Trigonal BaRh2O6 from first principles

BaRh2O6 was derived from SrIr2O6 (P-31m; itself a constructed crystal) by replacing Ir by Rh, then replacing Sr by Ba.

How was it computed?
VASP relaxed the cell in r2SCAN, with PBE PAW potentials (O, Rh_pv, Ba_sv_GW), a 520 eV cutoff, Gaussian smearing of 0.1 eV. That geometry also served for the hybrid HSE06 (VASP) and PBEsol+SOC (VASP). A copy was also relaxed with PBEsol (Quantum ESPRESSO).

Computing times, on virtual CPUs of a shared Intel Xeon server
Method | k-points | One run
r2SCAN (VASP) | 7×7×6 | not given
r2SCAN (GPAW) | 7×7×6 | 4.6 min on 8 CPUs
PBEsol (Quantum ESPRESSO) | 7×7×6 | not given
PBEsol+SOC (VASP) | 7×7×6 | not given
SCAN (VASP) | 7×7×6 | not given
TM (VASP) | 7×7×6 | not given
HSE06 (VASP) | 6×6×6 | not given
PBEsol+DMFT (w2dynamics) | 8×8×8 | not given
One run is the wall time to compute the 9-atom cell from scratch, at fixed geometry with those k-points, plus any analysis of its bands, orbitals and charges, which differs between methods. HSE06 (VASP) takes its exact exchange from every second k-point along each axis. DMFT's k-points and times are for primitive cells, which can have fewer atoms, and one run covers its bands and all the iterations of its loop.

HSE06 tends to make a metal's bands too wide and its moments too large, so a GGA is often nearer to measurement. The density of states is a broadened average over interpolated bands, and can be 20% or more from the value at the Fermi level itself. A review of the runs doubts the density of states from r2SCAN (VASP), SCAN (VASP), TM (VASP) and HSE06 (VASP), as the average over energy may be far from the value at the Fermi level itself, and can even change the other way.

Where are the atoms?
data_BaRh2O6
_symmetry_space_group_name_H-M 'P-31m'
_symmetry_Int_Tables_number 162
_cell_length_a 5.24
_cell_length_b 5.24
_cell_length_c 5.567
_cell_angle_alpha 90
_cell_angle_beta 90
_cell_angle_gamma 120
loop_
_atom_site_label
_atom_site_fract_x
_atom_site_fract_y
_atom_site_fract_z
O1 0 0.3959 0.3053
Ba1 0 0 0
Rh1 0.3333 0.6667 0.5

What does the calculation predict?
Property | Method and value
Formation energy (eV/atom) | r2SCAN gives −1.363, PBEsol gives −1.257
Volume per atom (Å³) | r2SCAN gives 14.71, PBEsol gives 14.58
Density of states at E_F (states/eV per atom) | r2SCAN gives 0.53, HSE06 gives 0.12, PBEsol gives 0.69, PBEsol+SOC gives 0.64

It has no band gap in r2SCAN, and the states at the Fermi level are mainly Rh d and O p. It has none in HSE06 either. Dynamical mean-field theory (PBEsol+DMFT in w2dynamics; U = 4.5 eV and J = 0.67 eV on Rh d; a static U of 8 eV on O p) describes the paramagnet at 600 K. Such results depend on U and J, and some true Mott insulators stay metals. The paramagnet is a Fermi liquid. It has a mass enhancement of 1.1 and no large unscreened d moment.

What is known of its stability?
At 0 K, the machine-learned potential SevenNet-0 finds no imaginary vibration in a supercell of 72 atoms.